Relaxed point defects in AuCu2PS4 (I-42m)

Each is one defect in a periodic cell, named by the atoms that it adds and removes. Nearby atoms may have rearranged, and its site needn't be the most stable one. Unless it was free, the lattice is the bulk crystal's, which may come from another functional.

One Cu vacancy (Au6Cu11P6S24, charge -1), loosely relaxed in r2SCAN:
47
Lattice="2.7108 -8.1324 -4.9746 2.7108 8.1324 -4.9746 8.1324 -2.7108 4.9746" pbc="T T T"
Au 5.815 -0.145 -9.665
Cu 5.401 -2.57 -7.532
Cu 7.906 0.061 -7.543
S 4.295 -4.252 -6.355
S 4.338 1.136 -6.379
S 6.621 -1.222 -6.145
P 5.379 -0.02 -5.058
P 5.422 -5.421 -5.034
Au 8.389 -2.972 -4.757
Au 3.013 2.408 -4.783
Au 8.295 2.515 -4.782
Au 2.886 -3.023 -4.716
S 11.979 -4.163 -3.783
S 9.604 -1.12 -3.756
S 4.191 4.31 -3.76
S 4.159 -6.377 -3.7
S 6.55 -4.171 -3.744
S 4.17 -1.154 -3.75
S 6.503 1.203 -3.721
Cu 10.727 2.716 -2.574
Cu 8.075 -5.326 -2.508
Cu 5.308 -2.668 -2.481
Cu 10.762 -2.673 -2.498
Cu 2.66 0.088 -2.507
Cu 8.105 0.121 -2.541
Cu 5.282 2.741 -2.519
S 6.937 -6.988 -1.367
S 6.991 -1.561 -1.36
S 6.998 3.852 -1.402
S 1.538 -1.575 -1.345
S 9.319 -9.309 -1.204
S 3.883 -3.922 -1.216
S 9.345 -3.921 -1.195
S 3.905 1.495 -1.181
S 9.34 1.5 -1.193
P 8.13 -8.102 -0.06
P 2.746 -2.735 -0.088
P 8.154 -2.711 -0.072
P 8.147 2.718 -0.082
Au 5.653 -0.276 0.253
S 6.904 -3.812 1.219
S 9.255 -1.465 1.237
S 6.898 1.609 1.216
S 9.229 -6.974 1.274
S 3.78 -1.448 1.258
Cu 5.38 -2.556 2.436
Cu 8.033 0.068 2.467

One Au vacancy (Au5Cu12P6S24, charge -1), loosely relaxed in r2SCAN:
47
Lattice="2.7108 -8.1324 -4.9746 2.7108 8.1324 -4.9746 8.1324 -2.7108 4.9746" pbc="T T T"
Cu 5.347 -2.588 -7.534
S 4.271 1.156 -6.378
S 4.281 -4.255 -6.346
S 6.609 -1.177 -6.231
P 5.418 0.008 -5.079
P 5.415 -5.432 -5.025
Au 8.394 -2.946 -4.757
Au 2.943 2.455 -4.764
Au 8.387 2.493 -4.772
Au 2.946 -2.974 -4.734
S 4.16 -6.574 -3.888
S 12.011 -4.165 -3.865
S 6.544 -4.158 -3.751
S 4.179 -1.097 -3.764
S 9.618 -1.107 -3.755
S 6.527 1.233 -3.756
S 4.179 4.307 -3.754
Cu 5.294 -8.06 -2.586
Cu 2.729 -5.313 -2.592
Cu 10.769 -2.734 -2.582
Cu 8.107 -5.294 -2.534
Cu 5.288 -2.656 -2.526
Cu 2.657 0.071 -2.466
Cu 8.087 0.112 -2.54
Cu 5.3 2.748 -2.518
Cu 10.753 2.766 -2.434
S 6.984 -6.99 -1.382
S 6.986 -1.571 -1.361
S 6.985 3.832 -1.378
S 3.895 -3.906 -1.204
S 9.353 -3.916 -1.194
S 1.483 -1.466 -1.214
S 3.918 1.516 -1.191
S 9.31 1.487 -1.192
S 9.373 -9.369 -1.131
P 8.154 -8.142 -0.085
P 2.664 -2.686 -0.097
P 8.153 -2.716 -0.065
P 8.151 2.719 -0.037
Au 5.634 -0.269 0.243
S 6.918 -3.82 1.239
S 3.814 -1.504 1.249
S 6.889 1.576 1.224
S 9.215 -6.879 1.262
S 9.251 -1.485 1.254
Cu 5.392 -2.593 2.491
Cu 8.021 0.04 2.493

One P vacancy (Au6Cu12P5S24, charge -5), relaxed in r2SCAN:
47
Lattice="2.7108 -8.1324 -4.9746 2.7108 8.1324 -4.9746 8.1324 -2.7108 4.9746" pbc="T T T"
Au 5.721 -0.479 -9.48
Cu 7.933 -0.069 -7.623
Cu 5.609 -2.615 -7.546
S 4.496 1.158 -6.588
S 4.369 -4.263 -6.338
S 6.683 -1.223 -6.195
Au 8.259 -2.841 -5.82
P 5.439 -5.409 -5.033
Au 2.929 1.558 -4.986
Au 2.726 -2.685 -4.3
Au 8.231 2.702 -4.188
S 4.201 4.197 -3.959
S 4.172 -6.488 -3.783
S 6.555 -4.213 -3.778
S 4.333 -1.128 -3.814
S 9.54 -1.029 -3.805
S 6.6 1.126 -3.771
S 9.633 -6.533 -3.581
S 11.895 -4.198 -3.49
Cu 5.256 2.581 -2.785
Cu 2.629 -5.186 -2.59
Cu 2.818 -0.039 -2.595
Cu 5.384 -2.613 -2.543
Cu 10.754 -2.417 -2.469
Cu 7.998 -5.35 -2.449
Cu 8.166 0.298 -2.438
Cu 10.645 2.707 -2.368
Cu 7.958 5.586 -2.344
S 6.873 -6.99 -1.397
S 9.207 -3.779 -1.312
S 1.558 -1.546 -1.291
S 6.969 -1.467 -1.348
S 3.918 1.504 -1.278
S 7.085 3.663 -1.298
S 3.952 -3.895 -1.241
S 9.298 -9.305 -1.103
S 9.435 1.446 -0.892
P 7.998 -8.074 -0.078
P 2.755 -2.764 -0.072
P 8.084 -2.647 -0.063
Au 5.628 0.129 -0.08
P 8.203 2.695 0.135
S 3.936 -1.475 1.088
S 9.113 -6.808 1.188
S 6.946 -3.71 1.352
S 9.209 -1.505 1.35
Cu 8.064 0.05 2.624

One P vacancy (Au6Cu12P5S24, charge -4, atomic moments summing to 0.8 μB), relaxed in r2SCAN:
47
Lattice="2.7108 -8.1324 -4.9746 2.7108 8.1324 -4.9746 8.1324 -2.7108 4.9746" pbc="T T T"
Au 5.716 -0.462 -9.483
Cu 7.969 -0.08 -7.6
Cu 5.661 -2.593 -7.537
S 4.484 1.169 -6.559
S 4.377 -4.234 -6.324
S 6.651 -1.147 -6.179
Au 8.221 -2.775 -5.797
P 5.439 -5.403 -5.036
Au 2.908 1.581 -4.972
Au 2.664 -2.648 -4.337
Au 8.189 2.692 -4.217
S 4.211 4.201 -3.951
S 4.196 -6.506 -3.779
S 6.573 -4.221 -3.781
S 4.308 -1.133 -3.817
S 9.563 -1.073 -3.794
S 6.568 1.12 -3.766
S 11.909 -4.218 -3.51
Cu 5.249 2.58 -2.762
Cu 2.664 -5.198 -2.574
Cu 5.384 -2.631 -2.582
Cu 2.791 -0.031 -2.608
Cu 8.006 -5.378 -2.462
Cu 8.177 0.276 -2.494
Cu 10.758 -2.443 -2.44
Cu 10.673 2.704 -2.393
Cu 7.964 5.574 -2.345
S 6.973 -1.489 -1.367
S 6.886 -6.985 -1.341
S 9.217 -3.808 -1.295
S 1.563 -1.548 -1.285
S 3.904 1.499 -1.279
S 7.041 3.705 -1.292
S 3.973 -3.885 -1.238
S 9.312 -9.321 -1.108
S 9.413 1.469 -0.93
P 8.027 -8.103 -0.07
P 2.761 -2.752 -0.064
P 8.078 -2.659 -0.06
Au 5.634 0.128 -0.125
P 8.184 2.708 0.111
S 3.95 -1.474 1.091
S 9.151 -6.863 1.236
S 6.94 -3.739 1.34
S 9.18 -1.497 1.354
S 6.924 1.588 1.367
Cu 8.067 0.091 2.656

One interstitial Cu atom (Au6Cu13P6S24, charge +1), loosely relaxed in r2SCAN:
49
Lattice="2.7108 -8.1324 -4.9746 2.7108 8.1324 -4.9746 8.1324 -2.7108 4.9746" pbc="T T T"
Cu 8.008 -0.026 -7.592
Cu 5.31 -2.511 -7.526
S 4.319 -4.272 -6.403
S 4.28 0.983 -6.432
S 6.648 -1.235 -6.194
P 5.441 -5.446 -5.062
P 5.435 -0.085 -5.02
P 10.76 -0.009 -4.969
Au 3.814 2.72 -5.034
Au 2.787 -3.342 -4.865
Au 8.225 2.526 -4.851
Au 8.256 -2.759 -4.798
Au 2.959 7.864 -4.765
S 4.129 -1.207 -3.878
S 4.176 -6.529 -3.778
S 6.515 -4.198 -3.764
S 11.904 -4.058 -3.728
S 6.522 1.168 -3.714
S 9.553 -6.326 -3.608
S 9.549 -1.091 -3.629
S 4.259 4.484 -3.636
Cu 5.211 -2.712 -2.621
Cu 2.801 0.083 -2.574
Cu 2.678 -5.295 -2.509
Cu 5.302 2.713 -2.527
Cu 7.88 -5.318 -2.354
Cu 10.562 -2.724 -2.413
Cu 7.98 0.063 -2.336
S 6.879 -1.723 -1.356
S 1.627 -1.517 -1.364
S 6.867 -7.041 -1.31
S 6.868 3.967 -1.342
S 3.91 -3.905 -1.194
S 3.931 1.471 -1.19
S 9.204 1.699 -1.24
S 9.277 -9.297 -1.142
S 9.251 -4.008 -1.087
P 8.03 -2.839 0.033
P 2.806 -2.609 -0.039
Au 6.277 0.012 0.036
P 8.026 2.9 -0.016
Cu 9.354 0.036 0.102
S 3.945 -1.361 1.114
S 6.767 -3.895 1.294
S 9.126 -6.907 1.362
S 9.136 -1.652 1.388
Cu 8.059 -5.281 2.548
Cu 5.322 -2.528 2.497
Cu 7.962 0.101 2.46

One interstitial Au atom (Au7Cu12P6S24, charge +3), relaxed in r2SCAN:
49
Lattice="2.7108 -8.1324 -4.9746 2.7108 8.1324 -4.9746 8.1324 -2.7108 4.9746" pbc="T T T"
Au 5.729 -0.264 -9.605
Cu 5.444 -2.7 -7.41
Cu 8.009 0.034 -7.422
Cu 5.335 2.766 -7.405
S 4.233 1.128 -6.289
S 4.27 -4.24 -6.163
S 6.632 -1.24 -6.111
P 5.407 -0.04 -5.039
P 5.395 5.411 -4.981
P 5.413 -5.408 -4.909
P 10.86 -0.057 -4.922
Au 2.822 2.545 -4.903
Au 8.32 -3.001 -4.742
S 4.149 -1.178 -3.806
S 6.588 1.199 -3.758
S 4.197 -6.539 -3.654
S 6.539 -4.189 -3.654
S 12.02 -4.229 -3.656
S 9.616 -1.171 -3.702
S 4.213 4.255 -3.738
S 9.752 -6.443 -3.458
Cu 10.736 -2.737 -2.475
Cu 5.273 -2.611 -2.453
Cu 2.66 0.007 -2.536
Cu 8.177 0.135 -2.489
Cu 10.767 2.699 -2.505
Cu 5.505 2.794 -2.521
Cu 7.987 -5.358 -2.373
S 7.101 -1.669 -1.472
S 3.772 1.672 -1.448
S 1.564 -1.583 -1.307
Au 5.608 0.158 -1.323
S 7.045 3.86 -1.261
S 6.916 -6.983 -1.171
S 3.889 -3.909 -1.201
S 9.377 1.501 -1.153
S 9.383 -9.366 -1.056
S 9.289 -3.887 -1.131
Au 10.809 -5.487 -0.006
Au 5.438 -5.423 -0.016
P 8.187 2.705 0.011
P 8.13 -2.694 0.073
S 9.278 -6.931 1.285
S 6.914 -3.867 1.278
S 9.235 -1.462 1.304
Au 5.263 0.151 1.275
S 3.761 -1.648 1.509
Cu 5.523 -2.64 2.577
Cu 8.094 0.016 2.642

One interstitial Au atom (Au7Cu12P6S24, charge +1), loosely relaxed in r2SCAN:
49
Lattice="2.7108 -8.1324 -4.9746 2.7108 8.1324 -4.9746 8.1324 -2.7108 4.9746" pbc="T T T"
Cu 5.298 -2.576 -7.552
Cu 7.996 -0.027 -7.584
S 4.335 0.958 -6.477
S 4.27 -4.271 -6.389
S 6.633 -1.275 -6.219
P 5.427 -5.422 -5.072
Au 3.984 2.721 -5.081
P 5.439 -0.106 -5.043
P 10.77 -0.002 -4.966
Au 8.203 2.487 -4.857
Au 2.865 -3.123 -4.796
Au 8.241 -2.682 -4.824
Au 2.966 7.869 -4.759
S 4.182 -6.524 -3.783
S 6.516 -4.188 -3.781
S 4.126 -1.181 -3.835
S 11.906 -4.078 -3.737
S 6.529 1.119 -3.717
S 9.518 -6.315 -3.624
S 9.585 -1.093 -3.615
S 4.304 4.477 -3.643
Cu 5.223 -2.716 -2.629
Cu 2.714 -5.247 -2.534
Cu 2.79 0.073 -2.508
Cu 5.329 2.692 -2.537
Cu 7.859 -5.312 -2.361
Cu 10.587 -2.732 -2.405
Cu 7.959 -0.02 -2.359
S 6.872 -7.046 -1.316
S 6.842 -1.738 -1.32
S 1.622 -1.543 -1.344
S 9.15 1.762 -1.347
S 6.835 3.995 -1.332
S 3.94 -3.888 -1.186
S 3.926 1.494 -1.194
S 9.272 -9.315 -1.128
S 9.231 -4.002 -1.108
P 8 -2.872 0.048
P 2.833 -2.6 -0.024
P 8.001 2.917 -0.029
Au 6.182 0.007 0.057
Au 9.386 0.018 0.123
S 3.959 -1.337 1.127
S 9.185 -6.894 1.304
S 6.736 -3.938 1.286
S 9.064 -1.755 1.502
Cu 8.092 -5.31 2.503
Cu 5.322 -2.539 2.496
Cu 7.882 0.164 2.541

One interstitial P atom (Au6Cu12P7S24, charge +3), loosely relaxed in r2SCAN:
49
Lattice="2.7108 -8.1324 -4.9746 2.7108 8.1324 -4.9746 8.1324 -2.7108 4.9746" pbc="T T T"
Cu 5.241 -2.72 -7.562
Cu 7.977 -0.006 -7.419
S 4.278 0.959 -6.465
S 4.165 -4.21 -6.185
S 6.543 -1.294 -6.216
Au 3.895 2.743 -5.102
P 5.399 -5.385 -4.984
P 5.405 -0.11 -5.021
Au 8.21 -2.827 -4.793
Au 2.847 -2.907 -4.593
Au 8.411 2.349 -4.574
S 11.953 -4.203 -3.849
S 4.231 -6.51 -3.656
S 6.514 -4.152 -3.718
S 9.662 -1.208 -3.75
S 4.088 -1.064 -3.716
S 6.499 1.172 -3.734
S 4.368 4.511 -3.626
Cu 5.215 -2.639 -2.57
Cu 8.092 -0.019 -2.63
Cu 7.935 -5.358 -2.452
Cu 10.687 -2.835 -2.529
Cu 10.591 2.599 -2.532
Cu 5.331 2.72 -2.489
Cu 2.743 -5.297 -2.382
Cu 2.512 0.15 -2.447
S 1.454 -1.586 -1.355
S 6.899 -1.59 -1.418
S 6.945 3.896 -1.372
S 9.357 -9.335 -1.258
S 6.961 -7.054 -1.297
S 9.267 -4.011 -1.202
S 3.826 1.556 -1.233
S 3.943 -3.842 -1.125
S 9.143 1.387 -1.138
Au 0.354 0.176 -0.252
P 7.984 -2.835 -0.198
P 2.804 -2.541 -0.056
P 8.154 -8.172 -0.028
P 7.96 2.801 0.016
Au 5.651 -0.146 0.064
P 9.84 0.409 0.707
S 6.833 -3.856 1.242
S 9.092 -1.577 1.209
S 3.883 -1.326 1.228
S 6.728 1.643 1.232
S 9.231 -6.96 1.323
Cu 5.346 -2.57 2.447
Cu 8.017 0.16 2.381

One interstitial P atom (Au6Cu12P7S24, charge +2, atomic moments summing to 0.7 μB), loosely relaxed in r2SCAN:
49
Lattice="2.7108 -8.1324 -4.9746 2.7108 8.1324 -4.9746 8.1324 -2.7108 4.9746" pbc="T T T"
Cu 5.229 -2.78 -7.629
Cu 7.963 -0.034 -7.451
S 4.368 0.926 -6.497
S 4.165 -4.224 -6.188
S 6.559 -1.348 -6.24
Au 3.876 2.701 -5.124
P 5.407 -5.381 -4.983
P 5.433 -0.132 -5.046
P 10.846 -0.045 -4.982
Au 8.197 -2.775 -4.872
Au 2.854 -2.937 -4.596
Au 8.408 2.355 -4.586
S 11.935 -4.186 -3.843
S 4.231 -6.498 -3.656
S 9.419 -6.456 -3.725
S 6.523 -4.153 -3.72
S 9.661 -1.206 -3.71
S 4.103 -1.071 -3.733
S 6.518 1.146 -3.733
S 4.411 4.502 -3.62
Cu 5.228 -2.636 -2.576
Cu 8.091 -0.023 -2.589
Cu 10.697 -2.823 -2.493
Cu 2.51 0.123 -2.456
Cu 10.582 2.609 -2.503
Cu 5.333 2.683 -2.505
Cu 7.912 -5.347 -2.42
Cu 2.743 -5.249 -2.403
S 1.454 -1.599 -1.351
S 6.906 -1.604 -1.396
S 6.913 3.915 -1.373
S 6.943 -7.08 -1.3
S 9.349 -9.321 -1.229
S 9.26 -4.003 -1.187
S 3.813 1.552 -1.246
S 3.963 -3.827 -1.128
S 9.121 1.416 -1.118
Au 0.366 0.171 -0.244
P 7.999 -2.822 -0.143
P 2.813 -2.553 -0.049
P 7.925 2.834 0.028
Au 5.7 -0.125 0.067
P 9.842 0.463 0.657
S 9.056 -1.591 1.237
S 3.903 -1.305 1.197
S 9.213 -6.949 1.335
S 6.805 -3.863 1.258
Cu 8.001 0.18 2.377
Cu 5.334 -2.544 2.46

S in place of one Cu atom (Au6Cu11P6S25, charge +1), loosely relaxed in r2SCAN:
48
Lattice="2.7108 -8.1324 -4.9746 2.7108 8.1324 -4.9746 8.1324 -2.7108 4.9746" pbc="T T T"
Cu 7.925 -0.129 -7.566
Cu 5.426 -2.58 -7.402
S 4.376 -4.58 -6.517
S 4.4 1.18 -6.398
S 6.678 -1.229 -6.062
Au 3.837 -2.763 -5.254
P 10.612 -0.118 -5.082
P 5.485 -5.643 -5.019
P 5.483 0.096 -5.042
Au 2.991 2.385 -4.848
Au 8.268 -3.164 -4.672
Au 2.955 7.657 -4.652
S 4.205 -6.656 -3.805
S 6.451 -4.301 -3.674
S 2.472 -3.989 -3.654
S 9.536 -1.245 -3.714
S 4.265 -1.039 -3.724
S 6.618 1.268 -3.75
S 4.199 4.278 -3.718
S 11.913 -4.211 -3.637
Cu 2.692 0.107 -2.551
Cu 8.105 0.075 -2.51
Cu 5.358 2.736 -2.495
Cu 8.002 -5.36 -2.39
Cu 5.275 -2.685 -2.397
Cu 8.066 5.536 -2.385
Cu 10.748 -2.669 -2.339
Cu 10.609 2.966 -2.188
S 6.767 -7.069 -1.389
S 1.653 -1.565 -1.329
S 6.975 -1.583 -1.333
S 6.998 3.83 -1.303
S 4.027 1.388 -1.22
S 9.298 -9.333 -1.075
S 3.903 -4.007 -1.145
S 9.317 -3.97 -1.11
S 9.313 1.455 -1.112
P 2.767 -2.769 -0.014
P 8.139 -2.721 -0.03
P 8.116 2.669 0.016
Au 5.698 -5.438 0.122
Au 5.682 -0.2 0.215
S 8.706 -6.547 1.023
S 9.239 -1.478 1.245
S 6.869 -3.744 1.316
S 3.877 -1.522 1.256
S 6.855 1.604 1.314
Cu 7.895 -0.034 2.455

S in place of one Au atom (Au5Cu12P6S25, charge +1), loosely relaxed in r2SCAN:
48
Lattice="2.7108 -8.1324 -4.9746 2.7108 8.1324 -4.9746 8.1324 -2.7108 4.9746" pbc="T T T"
Cu 5.356 -2.617 -7.51
Cu 7.987 0.086 -7.459
S 4.266 1.16 -6.39
S 4.268 -4.259 -6.345
S 6.584 -1.197 -6.211
P 5.418 0.021 -5.075
P 5.451 -5.366 -5.04
P 5.518 5.286 -4.91
Au 2.904 -2.927 -4.763
Au 8.467 -2.907 -4.76
Au 2.875 2.363 -4.793
S 4.247 -6.483 -3.779
S 6.574 -4.122 -3.775
S 4.195 -1.126 -3.768
S 6.529 1.25 -3.783
S 4.173 4.238 -3.75
S 11.887 -4.257 -3.733
S 9.553 -1.036 -3.71
Cu 2.679 -5.318 -2.617
Cu 10.712 -2.682 -2.599
Cu 2.729 0.182 -2.617
Cu 8.097 -5.269 -2.544
Cu 5.354 -2.644 -2.496
Cu 8.058 0.185 -2.492
Cu 5.299 2.683 -2.492
Cu 10.653 2.749 -2.548
S 6.945 -6.929 -1.357
S 1.611 -1.589 -1.369
S 6.968 3.813 -1.371
S 6.981 -1.53 -1.345
S 3.934 -3.944 -1.235
S 9.338 -3.895 -1.189
S 3.912 1.484 -1.151
S 9.338 1.503 -1.151
S 9.319 -9.308 -1.061
S 0.511 -0.524 -0.165
P 8.073 -8.081 -0.055
P 8.141 -2.686 -0.062
P 8.082 2.671 -0.035
Au 5.633 -5.495 0.121
Au 5.588 -0.305 0.268
S 6.892 -3.761 1.248
S 6.84 1.551 1.232
S 9.21 -6.837 1.251
S 3.808 -1.519 1.324
S 9.189 -1.446 1.298
Cu 7.952 0.066 2.55
Cu 5.408 -2.572 2.585

S in place of one P atom (Au6Cu12P5S25, charge +1), loosely relaxed in r2SCAN:
48
Lattice="2.7108 -8.1324 -4.9746 2.7108 8.1324 -4.9746 8.1324 -2.7108 4.9746" pbc="T T T"
Cu 5.329 -2.632 -7.536
S 4.277 1.121 -6.479
S 4.203 -4.249 -6.328
S 6.644 -1.218 -6.335
S 5.474 -0.055 -5.21
P 5.411 -5.379 -5.037
Au 3.069 2.33 -4.792
Au 2.966 7.948 -4.786
Au 8.354 -3.001 -4.713
Au 3.069 -2.895 -4.657
Au 8.407 2.309 -4.68
S 4.193 -6.501 -3.75
S 11.947 -4.152 -3.771
S 9.562 -1.103 -3.778
S 6.493 -4.132 -3.706
S 4.145 4.292 -3.749
S 6.606 1.381 -3.56
S 4.019 -1.156 -3.5
Cu 5.366 -8.082 -2.579
Cu 10.679 -2.642 -2.563
Cu 2.636 -5.284 -2.523
Cu 8.104 -5.254 -2.55
Cu 8.085 0.162 -2.469
Cu 10.727 2.695 -2.522
Cu 5.234 -2.639 -2.433
Cu 2.545 0.099 -2.399
Cu 5.328 2.814 -2.441
S 7.028 -6.959 -1.394
S 7.005 -1.574 -1.37
S 7.016 3.914 -1.387
S 1.506 -1.606 -1.343
S 9.338 -9.356 -1.217
S 9.37 -3.929 -1.182
S 3.886 1.541 -1.173
S 3.895 -3.975 -1.13
S 9.378 1.493 -1.138
P 8.143 -8.152 -0.092
P 8.174 -2.717 -0.075
P 8.143 2.717 -0.084
P 2.707 -2.749 -0.048
Au 5.702 -0.257 0.226
S 9.247 -6.9 1.193
S 6.934 -3.851 1.176
S 3.834 -1.482 1.215
S 9.246 -1.432 1.23
S 6.877 1.623 1.198
Cu 5.443 -2.605 2.386
Cu 7.985 0.061 2.427

Cu in place of one S atom (Au6Cu13P6S23, charge +1), loosely relaxed in r2SCAN:
48
Lattice="2.7108 -8.1324 -4.9746 2.7108 8.1324 -4.9746 8.1324 -2.7108 4.9746" pbc="T T T"
Cu 5.367 -2.642 -7.528
Cu 8.231 -0.241 -7.264
Cu 5.042 2.927 -7.17
S 4.315 0.997 -6.497
S 4.292 -4.297 -6.336
S 6.615 -1.257 -6.204
P 5.343 -5.509 -4.964
P 5.477 -0.003 -5.029
Au 3.123 2.486 -4.991
Au 8.251 -2.866 -4.86
Au 2.76 7.359 -4.943
Au 2.998 -2.955 -4.788
Au 8.464 2.573 -4.718
Cu 3.94 -6.79 -3.79
S 4.208 -1.081 -3.771
S 6.576 1.283 -3.786
S 4.198 4.313 -3.768
S 6.5 -4.21 -3.734
S 9.583 -1.062 -3.733
S 11.836 -4.204 -3.626
Cu 2.743 0.276 -2.626
Cu 8.062 -5.292 -2.534
Cu 5.301 -2.683 -2.542
Cu 10.548 -2.684 -2.529
Cu 8.075 0.17 -2.48
Cu 5.308 2.761 -2.513
S 6.971 -1.556 -1.391
S 1.723 -1.436 -1.393
S 6.966 3.89 -1.354
S 7.003 -6.966 -1.344
S 3.909 -3.923 -1.224
S 9.299 -3.941 -1.153
S 3.935 1.532 -1.189
S 9.335 1.557 -1.169
S 9.401 -9.301 -1.104
P 8.144 -2.664 -0.065
P 8.069 2.705 -0.051
P 8.152 -8.111 -0.013
P 2.773 -2.701 -0.041
Au 5.662 -0.097 0.018
S 3.918 -1.464 1.202
S 9.282 -1.381 1.156
S 6.88 1.594 1.245
S 9.254 -6.804 1.255
S 6.918 -3.736 1.275
Cu 8.047 0.055 2.48
Cu 8.075 -5.277 2.56
Cu 5.417 -2.535 2.565

Cu in place of one S atom (Au6Cu13P6S23, charge -1), loosely relaxed in r2SCAN:
48
Lattice="2.7108 -8.1324 -4.9746 2.7108 8.1324 -4.9746 8.1324 -2.7108 4.9746" pbc="T T T"
Au 6.009 -0.137 -9.118
Cu 5.373 -2.432 -7.617
Cu 7.905 -0.08 -7.398
Cu 4.931 2.781 -7.151
S 4.288 -4.105 -6.5
S 4.089 0.906 -6.292
S 6.579 -1.314 -5.968
P 5.347 -5.246 -5.043
Au 3.019 -2.807 -4.909
P 5.381 -0.073 -4.94
Au 8.364 2.491 -4.915
Au 3.198 2.619 -4.926
Au 8.564 -2.968 -4.754
S 11.942 -4.135 -3.95
S 6.646 -4.067 -3.814
S 9.646 -1.066 -3.753
S 6.502 1.246 -3.755
S 4.202 4.381 -3.71
S 4.147 -1.112 -3.592
Cu 4.218 -6.189 -3.451
Cu 10.558 -2.862 -2.68
Cu 8.039 -5.383 -2.584
Cu 5.31 -2.743 -2.516
Cu 8.055 0.104 -2.546
Cu 5.242 2.742 -2.531
Cu 10.802 2.707 -2.52
Cu 2.617 0.159 -2.434
S 7.011 3.82 -1.485
S 6.936 -7.072 -1.445
S 6.989 -1.596 -1.378
S 3.843 -4.017 -1.277
S 1.539 -1.537 -1.306
S 9.439 -9.334 -1.181
S 9.282 -4.014 -1.202
S 9.339 1.458 -1.234
S 3.843 1.605 -1.173
P 8.192 -8.15 -0.104
P 2.719 -2.704 -0.1
P 8.149 -2.732 -0.063
P 8.115 2.682 -0.136
Au 5.602 -0.309 0.216
S 6.861 1.554 1.133
S 9.32 -6.884 1.168
S 6.908 -3.87 1.209
S 9.262 -1.488 1.183
S 3.838 -1.522 1.257
Cu 8.078 0.084 2.397
Cu 5.472 -2.578 2.477

Cu in place of one S atom (Au6Cu13P6S23, charge -3), relaxed in r2SCAN:
48
Lattice="2.7108 -8.1324 -4.9746 2.7108 8.1324 -4.9746 8.1324 -2.7108 4.9746" pbc="T T T"
Au 5.526 0.614 -9.137
Cu 5.439 -2.473 -7.633
Cu 7.427 -0.298 -7.604
Cu 5.313 2.456 -7.235
S 4.446 -4.203 -6.538
S 4.056 1.08 -5.975
S 6.452 -1.338 -5.943
P 5.611 -5.331 -5.126
Au 2.737 2.959 -5.003
Au 2.892 -3.725 -4.893
Au 8.744 -2.754 -4.8
P 5.314 -0.09 -4.819
S 6.801 -3.944 -4.01
S 11.988 -4.149 -3.863
S 6.622 1.16 -3.846
S 4.297 4.337 -3.723
S 4.115 -1.257 -3.63
S 9.798 -1.091 -3.549
Cu 4.699 -6.188 -3.395
Cu 5.492 2.713 -2.666
Cu 8.029 -5.268 -2.559
Cu 5.378 -2.835 -2.562
Cu 8.039 -0.025 -2.56
Cu 10.821 -2.827 -2.407
Cu 2.702 0.06 -2.447
S 6.31 -6.74 -1.999
S 4.058 1.574 -1.356
S 7.058 3.82 -1.425
S 6.963 -1.599 -1.291
S 9.253 1.511 -1.296
S 3.878 -3.957 -1.183
S 1.477 -1.418 -1.161
S 9.356 -9.326 -1.071
S 9.316 -3.972 -1.122
Au 6.317 -5.34 -0.18
P 2.707 -2.671 -0.112
P 8.129 -7.961 0.029
P 8.2 -2.692 0.008
P 8.112 2.695 -0.019
Au 5.55 -0.306 0.265
S 6.869 1.564 1.242
S 9.276 -1.476 1.282
S 3.71 -1.434 1.301
S 6.946 -3.759 1.364
S 9.361 -6.989 1.572
Cu 8.143 -5.347 2.544
Cu 5.348 -2.456 2.537
Cu 8.018 0.064 2.589

Cu in place of one S atom (Au6Cu13P6S23, charge -2, atomic moments summing to 0.8 μB), relaxed in r2SCAN:
48
Lattice="2.7108 -8.1324 -4.9746 2.7108 8.1324 -4.9746 8.1324 -2.7108 4.9746" pbc="T T T"
Cu 5.446 -2.44 -7.723
Cu 7.522 -0.255 -7.588
Cu 5.35 2.566 -7.19
S 4.419 -4.17 -6.582
S 4.115 1.05 -6.089
S 6.46 -1.353 -6.011
P 5.565 -5.306 -5.199
Au 2.727 2.752 -4.957
Au 2.864 -3.648 -4.945
Au 8.765 -2.718 -4.891
P 5.326 -0.099 -4.857
Au 2.959 -7.433 -4.17
S 6.767 -3.957 -4.038
S 11.946 -4.136 -3.888
S 6.604 1.151 -3.848
S 4.262 4.32 -3.781
S 4.102 -1.255 -3.684
S 9.756 -1.089 -3.541
Cu 4.839 -6.066 -3.304
Cu 5.436 2.701 -2.692
Cu 7.927 -5.303 -2.573
Cu 5.392 -2.803 -2.597
Cu 8.031 0.025 -2.517
Cu 2.697 0.051 -2.46
Cu 10.771 -2.841 -2.421
Cu 10.841 2.76 -2.403
Cu 8.069 5.626 -2.307
S 6.316 -6.809 -1.855
S 4.017 1.565 -1.364
S 6.996 3.783 -1.422
S 6.95 -1.595 -1.3
S 3.916 -3.926 -1.191
S 1.489 -1.419 -1.161
S 9.272 1.5 -1.245
S 9.27 -3.987 -1.148
S 9.439 -9.361 -0.981
Au 6.28 -5.35 -0.081
P 2.711 -2.671 -0.106
P 8.173 -2.701 -0.005
P 8.096 2.68 -0.013
P 8.156 -8.004 0.059
Au 5.574 -0.291 0.304
S 3.759 -1.47 1.307
S 9.263 -1.483 1.281
S 6.841 1.567 1.26
S 6.955 -3.739 1.406
S 9.37 -6.976 1.544
Cu 8.003 0.057 2.589
